Relaxed structures: Im-3m W(110) on I4/mmm In(110)

6 cells of W(110) on 4 of In(110), with [1-10] along [1-10]; the film is strained by +4.7% and −0.4% in the plane and −1.4% along its normal. The learned potential PET-MAD placed the film on the substrate, for up to three pairs of terminations. DFT then relaxed up to 6 Å on each side of the interface, with the rest of the substrate held and the rest of the film rigid, and the same atoms of each slab alone.

The interface (In20W36), relaxed in r2SCAN+rVV10:
56
Lattice="3.2915 3.3224 0 -6.7072 6.6448 0 0 0 35.84" pbc="T T F"
In -3.352 3.321 6.631
In -0.03 3.321 6.631
In -6.706 6.643 6.631
In -3.383 6.644 6.631
In -1.707 4.978 8.966
In 1.616 4.978 8.966
In -5.06 8.301 8.966
In -1.738 8.301 8.966
In 0 0 11.301
In -3.354 3.322 11.301
In -0.031 3.322 11.301
In -3.385 6.645 11.301
In 1.704 1.792 13.611
In -1.84 4.921 13.627
In -4.939 5.075 13.633
In 1.519 4.891 13.651
In -0.483 3.217 15.943
In -0.295 6.322 15.937
In -6.34 6.917 15.941
In -3.248 7.148 15.948
W -2.291 3.976 18.335
W 0.479 4.526 18.335
W -4.546 6.157 18.334
W -4.027 8.937 18.335
W -0.065 1.747 18.369
W -1.773 6.727 18.369
W -1.18 2.867 20.49
W 1.58 3.408 20.493
W -3.42 5.068 20.493
W -0.642 5.625 20.49
W -5.658 7.27 20.489
W -2.905 7.834 20.489
W -0.065 1.746 22.694
W -2.299 3.965 22.692
W 0.466 4.518 22.692
W -4.54 6.172 22.692
W -1.774 6.73 22.694
W -4.013 8.942 22.691
W -1.183 2.853 24.892
W 1.58 3.407 24.892
W -3.419 5.068 24.892
W -0.655 5.622 24.892
W -5.655 7.283 24.892
W -2.891 7.837 24.892
W -0.064 1.745 27.094
W -2.299 3.96 27.094
W 0.464 4.514 27.094
W -4.535 6.175 27.094
W -1.771 6.729 27.094
W -4.007 8.944 27.094
W -1.18 2.849 29.206
W 1.583 3.403 29.206
W -3.416 5.064 29.206
W -0.652 5.618 29.206
W -5.652 7.279 29.206
W -2.888 7.833 29.206

The strained slab of Im-3m W(110) alone (W36), relaxed in r2SCAN+rVV10:
36
Lattice="3.2915 3.3224 0 -6.7072 6.6448 0 0 0 24" pbc="T T F"
W -0.068 1.745 6.594
W -2.304 3.96 6.594
W 0.46 4.514 6.594
W -4.539 6.175 6.594
W -1.776 6.729 6.594
W -4.011 8.944 6.594
W -1.186 2.853 8.695
W 1.577 3.407 8.695
W -3.422 5.068 8.695
W -0.658 5.622 8.695
W -5.658 7.283 8.695
W -2.894 7.837 8.695
W -0.069 1.745 10.907
W -2.304 3.96 10.907
W 0.459 4.514 10.907
W -4.54 6.175 10.907
W -1.776 6.729 10.907
W -4.012 8.944 10.907
W -1.187 2.853 13.104
W 1.577 3.406 13.104
W -3.423 5.068 13.104
W -0.659 5.621 13.104
W -5.658 7.283 13.104
W -2.895 7.836 13.104
W -0.067 1.745 15.307
W -2.303 3.959 15.307
W 0.461 4.513 15.307
W -4.539 6.174 15.307
W -1.775 6.728 15.307
W -4.011 8.943 15.307
W -1.184 2.849 17.419
W 1.58 3.402 17.419
W -3.42 5.064 17.419
W -0.656 5.617 17.419
W -5.655 7.279 17.419
W -2.892 7.832 17.419
